Relaxed structures from a DFT study of these cases:
- tetrakis(dimethylamido)hafnium adsorbed on a full inhibitor layer of butyltrihydroxysilane (bound by Si(nBu)(OH)3 + H* → SiC4H11O2* + H2O; 2.8 per nm²) on amorphous SiO2 with 4.1 OH per nm²
- the reaction O-H* + Hf(NMe2)4 → O-Hf(NMe2)3* + HNMe2 (Hf(NMe2)4 = tetrakis(dimethylamido)hafnium) at a full inhibitor layer of butyltrihydroxysilane (bound by Si(nBu)(OH)3 + H* → SiC4H11O2* + H2O; 2.8 per nm²) on amorphous SiO2 with 4.1 OH per nm²
- the reaction [C4H10O2Si]H* + Hf(NMe2)4 → [C4H10O2Si]Hf(NMe2)3* + HNMe2 (Hf(NMe2)4 = tetrakis(dimethylamido)hafnium) at a full inhibitor layer of butyltrihydroxysilane (bound by Si(nBu)(OH)3 + H* → SiC4H11O2* + H2O; 2.8 per nm²) on amorphous SiO2 with 4.1 OH per nm²
- tetrakis(dimethylamido)hafnium adsorbed on a full inhibitor layer of butyltrihydroxysilane (bound by Si(nBu)(OH)3 + H* → SiC4H11O2* + H2O; 2.8 per nm²), less one molecule per cell, on amorphous SiO2 with 4.1 OH per nm²
- the reaction O-H* + Hf(NMe2)4 → O-Hf(NMe2)3* + HNMe2 (Hf(NMe2)4 = tetrakis(dimethylamido)hafnium) at a full inhibitor layer of butyltrihydroxysilane (bound by Si(nBu)(OH)3 + H* → SiC4H11O2* + H2O; 2.8 per nm²), less one molecule per cell, on amorphous SiO2 with 4.1 OH per nm²
- the reaction [C4H10O2Si]H* + Hf(NMe2)4 → [C4H10O2Si]Hf(NMe2)3* + HNMe2 (Hf(NMe2)4 = tetrakis(dimethylamido)hafnium) at a full inhibitor layer of butyltrihydroxysilane (bound by Si(nBu)(OH)3 + H* → SiC4H11O2* + H2O; 2.8 per nm²), less one molecule per cell, on amorphous SiO2 with 4.1 OH per nm²

They can include metastable forms and reference structures, such as a clean host or a free molecule. Learned potentials proposed many of the starting structures, and made any amorphous part.

A slab (C24H76HfN4O68Si33), relaxed in r2SCAN+rVV10 with the first 34 atoms held:
206
Lattice="12.0481 0 0 -0.1842 12.0409 0 0 0 30" pbc="T T F"
H 6.495 8.504 6
H 1.397 2.37 6.221
H 5.891 4.253 6.189
H 11.44 11.547 6.236
O 0.269 11.591 6.618
O 0.771 2.226 6.933
O 8.161 3.645 7.092
H 10.633 4.226 7.212
Si 6.606 3.958 7.436
Si 6.571 8.685 7.449
Si 0.771 0.764 7.654
O 7.192 10.182 7.744
H 2.94 4.14 7.884
Si 9.444 3.98 8.027
O 5.941 2.668 8.148
O 7.549 7.546 8.092
O 5.076 8.57 8.086
O 2.237 0.405 8.21
O 6.488 5.182 8.481
O 9.145 0.083 8.704
O 11.695 0.874 8.784
O 9.067 5.368 8.81
O 3.884 10.753 8.875
O 9.703 2.679 8.951
Si 7.654 6.183 8.968
Si 7.948 10.878 9.001
Si 3.326 0.06 9.346
Si 10.2 1.178 9.301
Si 4.285 9.267 9.312
O 8.806 9.659 9.647
O 2.968 8.441 9.835
O 6.863 11.426 10.101
O 5.329 9.28 10.562
O 2.308 11.819 10.685
Si 3.012 4.31 9.336
O 2.992 5.902 9.499
O 4.47 1.17 9.665
Si 5.365 2.523 9.671
O 4.385 3.757 9.982
O 1.807 3.61 10.164
O 7.326 6.456 10.525
Si 2.825 7.038 10.606
O 6.532 2.651 10.813
O 10.326 1.079 10.898
Si 9.197 9.484 11.214
O 1.385 6.819 11.326
O 10.69 10.013 11.433
O 11.734 3.259 11.531
O 4.105 7.054 11.621
Si 1.3 3.335 11.68
O 9.009 7.981 11.745
Si 7.1 11.497 11.703
O 9.058 3.178 11.826
Si 10.47 2.337 11.903
Si 4.975 8.411 11.929
O 7.945 0.875 12.028
Si 7.598 2.445 12.021
Si 7.678 7.075 11.973
Si 2 0.322 12.119
O 8.184 10.378 12.105
O 1.991 1.954 12.223
O 0.292 11.899 12.28
O 6.413 7.96 12.517
O 1.647 4.601 12.662
Si 11.475 10.614 12.706
O 5.844 11.328 12.703
Si 1.102 6.14 12.785
O 3.985 9.282 12.869
O 8.049 5.946 13.048
O 0.433 9.426 13.134
O 2.705 11.649 13.277
O 10.744 1.814 13.392
O 11.635 6.164 13.38
O 7.149 2.777 13.544
H 4.263 5.909 13.841
O 1.88 7.174 13.792
O 10.417 11.188 13.813
H 9.426 3.804 13.853
Si 3.347 10.306 13.955
O 5.081 5.508 14.146
Si 1.126 8.542 14.314
Si 10.332 0.645 14.433
H 7.936 10.287 14.392
Si 5.931 11.302 14.359
Si 8.514 5.696 14.582
O 8.771 0.906 14.731
O 9.313 4.272 14.687
O 6.214 0.766 14.902
Si 7.427 1.823 14.86
Si 11.255 6.62 14.937
O 2.266 9.53 14.889
O 7.094 10.304 14.858
O 4.527 10.769 14.931
O 9.65 6.775 15.041
H 2.133 1.742 15.09
O 11.92 8.092 15.227
O 1.416 2.21 15.527
H 5.818 8.332 15.475
O 7.27 5.739 15.583
Si 5.634 5.927 15.627
O 11.21 0.787 15.753
H 4.163 7.848 15.839
O 11.923 5.597 15.987
C 5.213 7.659 16.092
O 7.423 2.656 16.21
H 1.974 3.743 16.23
H 1.357 11.226 16.501
Si 0.457 1.352 16.579
H 9.615 3.902 16.628
O 2.278 4.594 16.605
O 5.163 4.842 16.769
H 4.205 4.683 16.855
O 1.957 7.091 16.896
H 8.235 9.406 17.025
H 9.932 9.876 17.023
H 4.142 1.886 17.087
Si 1.139 5.672 17.064
H 7.599 11.843 17.125
H 9.471 0.258 17.175
C 1.226 11.986 17.282
H 5.93 10.052 17.423
H 2.417 0.312 17.504
O 9.498 3.524 17.514
H 1.724 7.793 17.509
H 4.214 9.741 17.538
C 5.431 7.966 17.58
H 5.757 1.511 17.672
O 11.998 2.403 17.692
Si 8.019 2.817 17.73
H 11.085 2.755 17.681
C 9.083 9.638 17.674
C 8.613 0.025 17.807
H 6.246 4.193 17.86
H 6.45 7.691 17.882
C 5.187 9.429 17.936
C 4.711 1.537 17.97
H 4.408 0.489 18.146
H 4.764 7.332 18.173
H 9.336 8.734 18.229
H 11.733 10.859 18.318
H 1.808 9.544 18.385
O 6.915 3.785 18.476
H 10.461 6.188 18.466
C 0.645 11.339 18.543
C 8.756 10.806 18.599
C 8.263 1.24 18.67
H 2.462 2.793 18.665
H 11.58 7.525 18.656
C 0.456 5.546 18.772
H 0.143 4.52 18.985
C 11.341 6.517 19.031
N 4.492 2.367 19.122
C 1.599 10.314 19.142
H 7.911 10.55 19.246
H 0.618 0.071 19.291
H 7.376 1.026 19.276
H 2.565 10.796 19.331
H 9.6 11.013 19.268
H 9.065 1.424 19.395
C 5.242 9.681 19.436
C 3.08 2.357 19.465
H 1.273 5.761 19.471
H 2.706 1.334 19.645
H 5.168 10.745 19.672
H 3.362 5.101 19.751
H 6.177 9.309 19.863
H 3.873 6.768 20.035
H 4.426 9.168 19.953
H 8.463 4.786 20.213
H 8.897 7.133 20.244
H 0.103 9.216 20.26
H 2.89 2.923 20.381
C 1.078 9.681 20.421
Hf 5.721 3.346 20.505
H 9.634 3.477 20.453
C 3.833 5.763 20.483
C 10.987 6.61 20.511
H 9.952 8.523 20.497
N 5.148 5.278 20.831
C 9.774 7.486 20.793
H 1.757 8.914 20.801
C 8.763 3.993 20.901
H 10.811 5.598 20.886
H 4.357 0.561 21.128
H 11.856 6.988 21.061
N 7.671 3.096 21.192
H 6.035 7.17 21.152
H 0.957 10.434 21.203
H 3.165 5.829 21.359
H 8.935 1.466 21.685
C 5.863 6.215 21.67
H 9.136 4.476 21.82
H 9.521 7.485 21.855
H 6.837 5.812 21.958
C 4.39 0.99 22.132
C 8.111 2.068 22.109
N 4.898 2.34 22.091
H 7.293 1.392 22.356
H 3.373 0.944 22.556
H 5.31 6.444 22.595
H 5.019 0.333 22.757
H 8.494 2.498 23.048
C 4.965 2.908 23.42
H 5.364 3.925 23.39
H 3.971 2.953 23.895
H 5.613 2.317 24.088

A slab (C24H76HfN4O68Si33), relaxed in r2SCAN+rVV10 with the first 34 atoms held:
206
Lattice="12.0481 0 0 -0.1842 12.0409 0 0 0 30" pbc="T T F"
H 6.495 8.504 6
H 1.397 2.37 6.221
H 5.891 4.253 6.189
H 11.44 11.547 6.236
O 0.269 11.591 6.618
O 0.771 2.226 6.933
O 8.161 3.645 7.092
H 10.633 4.226 7.212
Si 6.606 3.958 7.436
Si 6.571 8.685 7.449
Si 0.771 0.764 7.654
O 7.192 10.182 7.744
H 2.94 4.14 7.884
Si 9.444 3.98 8.027
O 5.941 2.668 8.148
O 7.549 7.546 8.092
O 5.076 8.57 8.086
O 2.237 0.405 8.21
O 6.488 5.182 8.481
O 9.145 0.083 8.704
O 11.695 0.874 8.784
O 9.067 5.368 8.81
O 3.884 10.753 8.875
O 9.703 2.679 8.951
Si 7.654 6.183 8.968
Si 7.948 10.878 9.001
Si 3.326 0.06 9.346
Si 10.2 1.178 9.301
Si 4.285 9.267 9.312
O 8.806 9.659 9.647
O 2.968 8.441 9.835
O 6.863 11.426 10.101
O 5.329 9.28 10.562
O 2.308 11.819 10.685
Si 3.012 4.312 9.334
O 3.005 5.905 9.498
O 4.472 1.167 9.662
Si 5.363 2.521 9.67
O 4.381 3.754 9.983
O 1.798 3.623 10.155
O 7.32 6.461 10.522
Si 2.824 7.038 10.605
O 6.533 2.65 10.807
O 10.32 1.076 10.9
Si 9.192 9.488 11.217
O 1.383 6.821 11.317
O 11.724 3.26 11.515
O 10.677 10.027 11.452
O 4.107 7.05 11.627
Si 1.291 3.339 11.67
O 9.005 7.982 11.746
Si 7.094 11.496 11.703
O 9.054 3.176 11.823
Si 10.465 2.338 11.901
Si 4.972 8.418 11.929
O 7.936 0.874 12.037
Si 7.594 2.446 12.019
Si 7.68 7.071 11.97
Si 1.996 0.327 12.119
O 8.172 10.374 12.108
O 1.983 1.96 12.203
O 0.285 11.906 12.277
O 6.404 7.941 12.522
O 1.626 4.606 12.654
Si 11.464 10.633 12.723
O 5.834 11.319 12.696
Si 1.09 6.146 12.778
O 3.981 9.274 12.875
O 8.049 5.929 13.032
O 0.404 9.437 13.163
O 2.699 11.63 13.257
O 10.745 1.835 13.399
H 4.551 5.913 13.441
O 11.613 6.171 13.356
O 7.134 2.784 13.536
O 1.857 7.184 13.784
O 10.42 11.218 13.84
H 9.493 3.806 13.885
O 5.066 5.342 14.017
Si 3.33 10.304 13.954
Si 1.105 8.542 14.329
H 7.933 10.301 14.43
Si 5.918 11.298 14.351
Si 10.336 0.677 14.456
Si 8.492 5.676 14.572
O 8.769 0.934 14.742
O 9.271 4.245 14.712
O 6.21 0.761 14.888
Si 7.411 1.832 14.85
Si 11.231 6.61 14.916
O 2.256 9.524 14.896
O 7.073 10.293 14.861
O 4.514 10.768 14.926
O 9.625 6.761 15.026
O 11.906 8.066 15.24
H 5.709 8.266 15.321
O 7.222 5.731 15.545
Si 5.578 5.849 15.478
H 4.056 7.752 15.628
O 11.206 0.854 15.772
O 11.876 5.543 15.936
C 5.099 7.577 15.914
O 7.37 2.656 16.207
O 1.538 1.628 16.454
H 1.875 3.391 16.482
O 2.158 4.327 16.532
H 4.123 4.547 16.623
O 5.071 4.78 16.621
H 9.628 3.856 16.7
H 2.385 1.287 16.763
O 1.887 6.897 16.852
H 9.592 9.801 16.945
H 1.059 10.721 16.896
Si 0.184 0.874 17.042
H 4.17 2.139 17.007
Si 1.084 5.47 17.003
H 9.226 0.246 17.119
H 5.695 9.979 17.204
H 7.377 11.78 17.249
H 7.937 9.33 17.291
H 2.639 7.043 17.433
C 5.292 7.886 17.407
H 4.005 9.614 17.441
O 9.448 3.466 17.569
H 11.522 10.629 17.623
C 0.405 11.209 17.63
H 5.593 1.392 17.699
Si 7.94 2.818 17.731
H 6.315 7.632 17.712
C 8.442 0.011 17.843
H 6.157 4.175 17.778
C 5.013 9.34 17.773
C 8.884 9.609 17.759
C 4.556 1.648 17.921
H 4.025 0.682 18.035
H 10.836 2.376 18.01
H 4.656 7.225 18.011
O 11.552 1.748 18.223
H 9.252 8.748 18.319
O 6.831 3.828 18.42
H 11.583 7.271 18.487
C 8.711 10.838 18.646
C 8.129 1.246 18.695
C 0.398 5.276 18.703
H 10.402 5.984 18.651
H 2.43 3.096 18.774
H 1.995 9.219 18.821
H 0.014 4.267 18.877
C 11.372 6.334 19.021
C 1.035 11.131 19.027
H 1.99 11.668 19.041
N 4.438 2.466 19.095
H 9.653 11.083 19.152
H 7.244 1.058 19.314
C 5.172 9.613 19.262
H 8.945 1.418 19.407
H 1.237 5.391 19.4
H 0.352 9.133 19.415
H 7.986 10.631 19.439
C 3.052 2.578 19.517
H 3.447 5.278 19.527
C 1.282 9.703 19.5
H 5.064 10.676 19.491
H 6.156 9.292 19.614
H 2.591 1.596 19.702
H 0.392 11.648 19.749
H 4.425 9.073 19.848
H 8.241 5.109 20.12
H 3.913 6.898 20.072
H 9.566 3.948 20.309
C 3.81 5.848 20.388
H 10.398 8.616 20.408
H 2.972 3.136 20.456
Hf 5.707 3.408 20.467
C 11.282 6.633 20.514
H 9.219 7.31 20.525
C 8.659 4.355 20.792
N 5.068 5.314 20.855
H 0.208 7.003 20.855
C 10.201 7.644 20.869
C 1.793 9.652 20.934
H 4.332 0.585 20.964
N 7.689 3.329 21.102
H 11.11 5.696 21.052
H 2.688 10.267 21.055
H 3.024 5.828 21.163
H 2.046 8.635 21.24
H 5.87 7.179 21.445
H 9.178 1.889 21.56
H 1.038 10.031 21.628
H 9 4.874 21.703
C 5.669 6.177 21.853
H 10.138 7.798 21.948
C 4.458 0.927 21.993
N 5.042 2.246 22.019
C 8.274 2.352 21.993
H 7.562 1.556 22.215
H 6.618 5.761 22.201
H 5.088 0.19 22.518
H 3.47 0.902 22.484
H 5.017 6.309 22.731
H 8.588 2.805 22.947
C 5.211 2.712 23.38
H 5.687 3.697 23.399
H 4.248 2.797 23.905
H 5.845 2.032 23.971

A slab (C24H76HfN4O68Si33), relaxed in r2SCAN+rVV10 with the first 34 atoms held:
206
Lattice="12.0481 0 0 -0.1842 12.0409 0 0 0 30" pbc="T T F"
H 6.495 8.504 6
H 1.397 2.37 6.221
H 5.891 4.253 6.189
H 11.44 11.547 6.236
O 0.269 11.591 6.618
O 0.771 2.226 6.933
O 8.161 3.645 7.092
H 10.633 4.226 7.212
Si 6.606 3.958 7.436
Si 6.571 8.685 7.449
Si 0.771 0.764 7.654
O 7.192 10.182 7.744
H 2.94 4.14 7.884
Si 9.444 3.98 8.027
O 5.941 2.668 8.148
O 7.549 7.546 8.092
O 5.076 8.57 8.086
O 2.237 0.405 8.21
O 6.488 5.182 8.481
O 9.145 0.083 8.704
O 11.695 0.874 8.784
O 9.067 5.368 8.81
O 3.884 10.753 8.875
O 9.703 2.679 8.951
Si 7.654 6.183 8.968
Si 7.948 10.878 9.001
Si 3.326 0.06 9.346
Si 10.2 1.178 9.301
Si 4.285 9.267 9.312
O 8.806 9.659 9.647
O 2.968 8.441 9.835
O 6.863 11.426 10.101
O 5.329 9.28 10.562
O 2.308 11.819 10.685
Si 3.002 4.312 9.331
O 2.978 5.904 9.484
O 4.466 1.172 9.664
Si 5.354 2.527 9.664
O 4.373 3.76 9.981
O 1.795 3.609 10.154
O 7.351 6.443 10.536
Si 2.838 7.035 10.601
O 6.517 2.661 10.802
O 10.333 1.09 10.901
Si 9.194 9.491 11.215
O 1.404 6.814 11.337
O 10.681 10.039 11.441
O 11.722 3.292 11.525
O 4.132 7.044 11.585
Si 1.293 3.339 11.671
Si 7.098 11.507 11.701
O 9.037 3.189 11.774
O 9.025 7.988 11.752
Si 10.45 2.37 11.886
Si 4.989 8.392 11.926
O 7.929 0.892 12.03
Si 7.589 2.464 12.006
Si 7.707 7.063 11.985
Si 2.002 0.322 12.119
O 8.18 10.386 12.107
O 1.977 1.955 12.214
O 0.299 11.892 12.304
O 6.434 7.948 12.514
O 1.666 4.589 12.664
Si 11.445 10.636 12.728
O 5.842 11.326 12.698
Si 1.15 6.135 12.8
O 4.002 9.265 12.875
O 8.108 5.944 13.068
O 0.35 9.423 13.201
O 2.721 11.645 13.265
O 10.749 1.867 13.384
O 11.684 6.125 13.424
O 7.071 2.827 13.503
H 5.461 4.555 13.613
O 1.891 7.202 13.796
O 10.384 11.24 13.817
O 5.182 5.416 13.944
Si 3.363 10.302 13.944
H 10.07 3.977 14.176
Si 1.125 8.551 14.33
Si 10.293 0.705 14.418
H 7.917 10.31 14.37
Si 5.929 11.341 14.352
Si 8.574 5.619 14.594
O 8.732 0.975 14.684
O 9.289 4.149 14.712
O 6.183 0.815 14.859
Si 7.389 1.902 14.854
O 2.265 9.551 14.885
O 7.105 10.367 14.884
O 4.531 10.784 14.928
Si 11.321 6.582 14.98
O 9.713 6.691 15.067
O -0.067 8.046 15.308
H 5.725 8.227 15.287
H 2.243 1.427 15.478
Si 5.669 5.795 15.455
O 7.31 5.654 15.577
H 4.098 7.622 15.599
O 11.154 0.858 15.747
O 1.537 1.943 15.877
C 5.15 7.509 15.881
O -0.071 5.523 16.007
O 7.374 2.717 16.195
H 1.99 3.535 16.401
H 9.561 9.621 16.428
O 5.061 4.711 16.536
H 9.459 3.389 16.597
H 4.085 4.64 16.598
Si 0.36 1.151 16.742
O 2.286 4.428 16.682
H 8.829 11.915 16.727
H 0.297 10.772 16.893
O 2.046 6.934 16.964
Si 1.176 5.547 17.1
H 5.306 9.964 17.22
H 1.878 11.468 17.157
H 6.731 0.396 17.393
C 5.312 7.819 17.377
H 3.729 9.266 17.447
C 0.818 11.584 17.417
O 9.406 3.105 17.523
H 1.764 7.687 17.489
C 9.46 9.474 17.507
H 5.96 3.913 17.597
H 7.394 10.039 17.615
H 6.372 7.756 17.659
H 9.278 8.411 17.676
H 4.703 1.963 17.783
H 10.989 2.524 17.81
C 4.772 9.188 17.775
C 8.571 11.822 17.781
O 11.922 2.204 17.866
Si 7.854 2.539 17.877
H 4.795 7.051 17.965
H 10.424 9.723 17.962
C 7.546 0.681 18.067
C 8.342 10.343 18.067
H 9.64 0.125 18.33
O 6.522 3.512 18.314
H 3.997 0.478 18.438
H 3.037 1.968 18.391
H 10.465 6.073 18.51
H 11.592 7.4 18.509
C 4.051 1.572 18.565
C 0.462 5.437 18.8
H 0.588 9.262 18.938
C 0.652 11.407 18.931
H 0.127 4.419 19.017
C 11.369 6.445 19.006
H 7.162 0.473 19.074
H 2.205 9.937 19.08
H 8.238 10.184 19.149
H 11.646 11.517 19.209
C 4.883 9.453 19.27
C 1.171 10.059 19.418
H 1.366 0.167 19.455
H 8.177 4.907 19.545
H 1.277 5.648 19.504
H 4.543 10.459 19.529
H 5.92 9.363 19.604
N 8.227 2.796 19.784
H 9.79 4.232 19.757
H 3.787 6.055 19.764
H 4.289 8.738 19.847
N 4.526 1.924 19.889
H 10.127 1.883 20.03
C 8.748 4.141 20.076
H 3.348 4.409 20.247
H 9.001 7.318 20.213
H 10.133 8.665 20.208
H 8.742 0.827 20.371
Hf 6.065 3.154 20.43
H 6.05 6.929 20.438
C 9.116 1.845 20.458
C 11.077 6.732 20.475
C 3.893 5.302 20.561
C 9.918 7.7 20.672
H 3.556 0.285 20.816
H 2.606 1.777 20.769
N 5.286 4.989 20.82
C 3.627 1.382 20.892
H -0.067 7.141 20.938
C 1.105 9.907 20.931
H 10.876 5.789 20.993
H 8.712 4.342 21.157
C 6.016 6.168 21.232
H 1.523 8.954 21.259
H 0.074 9.963 21.29
H 1.67 10.703 21.423
H 9.189 2.087 21.522
H 3.399 5.706 21.458
H 7.046 5.924 21.504
H 6.58 0.45 21.582
H 9.715 7.875 21.73
H 3.967 1.633 21.898
H 5.551 6.638 22.112
N 6.429 2.418 22.314
C 6.664 1.005 22.522
H 7.659 0.797 22.947
H 5.924 0.576 23.216
H 6.301 4.207 23.396
C 6.511 3.148 23.558
H 7.507 3.063 24.023
H 5.785 2.772 24.296

A slab (C16H52O68Si33), relaxed in r2SCAN+rVV10 with the first 34 atoms held:
169
Lattice="12.0481 0 0 -0.1842 12.0409 0 0 0 30" pbc="T T F"
H 6.495 8.504 6
H 1.397 2.37 6.221
H 5.891 4.253 6.189
H 11.44 11.547 6.235
O 0.269 11.591 6.618
O 0.771 2.226 6.933
O 8.161 3.645 7.092
H 10.633 4.226 7.212
Si 6.606 3.958 7.436
Si 6.571 8.685 7.449
Si 0.771 0.764 7.654
O 7.192 10.182 7.744
H 2.94 4.14 7.884
Si 9.444 3.98 8.027
O 5.941 2.668 8.148
O 7.549 7.546 8.092
O 5.076 8.57 8.086
O 2.237 0.405 8.21
O 6.488 5.182 8.481
O 9.145 0.083 8.704
O 11.695 0.874 8.784
O 9.067 5.368 8.81
O 3.884 10.753 8.875
O 9.703 2.679 8.951
Si 7.654 6.183 8.968
Si 7.948 10.878 9.001
Si 3.326 0.06 9.346
Si 10.2 1.178 9.301
Si 4.285 9.267 9.312
O 8.806 9.659 9.647
O 2.968 8.441 9.835
O 6.863 11.426 10.101
O 5.329 9.28 10.562
O 2.308 11.819 10.685
Si 3.005 4.312 9.332
O 2.99 5.904 9.48
O 4.468 1.169 9.662
Si 5.357 2.524 9.666
O 4.376 3.756 9.984
O 1.796 3.615 10.158
O 7.336 6.452 10.528
Si 2.842 7.033 10.598
O 6.518 2.646 10.812
O 10.328 1.083 10.901
Si 9.194 9.486 11.214
O 1.407 6.808 11.329
O 10.68 10.033 11.436
O 11.724 3.273 11.532
O 4.132 7.044 11.587
Si 1.294 3.338 11.676
O 9.019 7.982 11.749
Si 7.096 11.499 11.702
O 9.039 3.179 11.78
Si 10.451 2.355 11.895
Si 4.983 8.396 11.927
O 7.938 0.877 12.047
Si 7.594 2.45 12.012
Si 7.692 7.068 11.976
Si 2 0.323 12.118
O 8.174 10.374 12.107
O 1.988 1.956 12.213
O 0.29 11.907 12.29
O 6.427 7.953 12.517
O 1.655 4.589 12.667
Si 11.451 10.639 12.715
O 5.839 11.328 12.699
Si 1.14 6.136 12.791
O 3.991 9.273 12.865
O 8.075 5.93 13.044
O 0.384 9.441 13.168
O 2.707 11.65 13.274
O 10.734 1.857 13.396
O 11.664 6.141 13.386
O 7.09 2.802 13.519
H 5.375 4.54 13.709
O 1.878 7.198 13.791
O 10.384 11.232 13.805
Si 3.357 10.303 13.945
O 5.109 5.402 14.043
H 10.032 3.992 14.14
Si 1.122 8.555 14.314
H 7.914 10.267 14.343
Si 10.315 0.686 14.44
Si 5.932 11.317 14.353
Si 8.55 5.649 14.573
O 9.283 4.185 14.712
O 8.764 0.971 14.76
O 6.208 0.786 14.883
Si 7.405 1.868 14.857
Si 11.291 6.61 14.938
O 2.265 9.542 14.882
O 7.108 10.338 14.864
O 4.53 10.775 14.925
O 9.684 6.735 15.015
H 2.232 1.572 15.179
O -0.104 8.077 15.259
H 5.787 8.239 15.366
Si 5.655 5.81 15.529
O 1.538 2.055 15.636
O 7.304 5.67 15.567
H 4.127 7.692 15.617
O 11.217 0.809 15.745
C 5.165 7.538 15.932
O 11.938 5.552 15.967
O 7.336 2.704 16.202
H 1.991 3.665 16.32
H 0.995 10.958 16.506
Si 0.49 1.224 16.614
H 9.719 3.792 16.58
O 2.264 4.533 16.671
O 5.135 4.76 16.677
H 4.166 4.682 16.766
O 1.931 7.021 17.002
Si 1.109 5.604 17.102
H 7.635 11.93 17.116
H 8.15 9.491 17.167
C 1.071 11.725 17.287
H 9.476 0.323 17.445
O 9.594 3.32 17.419
C 5.285 7.817 17.438
H 4.001 9.539 17.38
H 5.706 9.927 17.385
H 9.848 9.876 17.433
H 2.145 11.858 17.463
H 1.638 7.744 17.563
H 11.152 2.607 17.716
Si 8.012 2.908 17.689
O 0.023 2.265 17.754
H 6.297 7.574 17.789
C 4.961 9.255 17.826
C 8.517 0.113 17.93
H 6.397 4.395 17.95
C 8.894 9.695 17.941
H 4.609 7.145 17.978
H 10.33 5.763 18.14
H 0.342 9.142 18.084
O 7.196 4.096 18.423
H 9.004 8.791 18.542
H 11.351 11.297 18.482
C 0.393 11.218 18.567
C 8.037 1.353 18.692
C 0.323 5.374 18.759
H 11.134 7.168 18.809
C 8.482 10.898 18.782
H 0.199 4.302 18.932
C 11.019 6.083 18.928
H 1.842 9.66 18.869
C 0.75 9.771 18.889
H 7.036 1.182 19.102
C 4.915 9.442 19.336
H 7.534 10.691 19.288
H 0.673 11.864 19.404
H 1.029 5.718 19.526
H 8.685 1.538 19.56
H 4.748 10.486 19.614
H 9.216 11.081 19.576
H 8.348 6.253 19.674
H 4.113 8.845 19.78
H 5.849 9.119 19.801
C 0.202 9.308 20.232
C 10.374 5.789 20.278
H 11.16 9.381 20.252
H 10.225 4.706 20.357
H 0.468 8.27 20.444
C 9.047 6.506 20.474
H 9.186 7.59 20.482
H 0.593 9.925 21.043
H 11.072 6.061 21.079
H 8.579 6.227 21.42
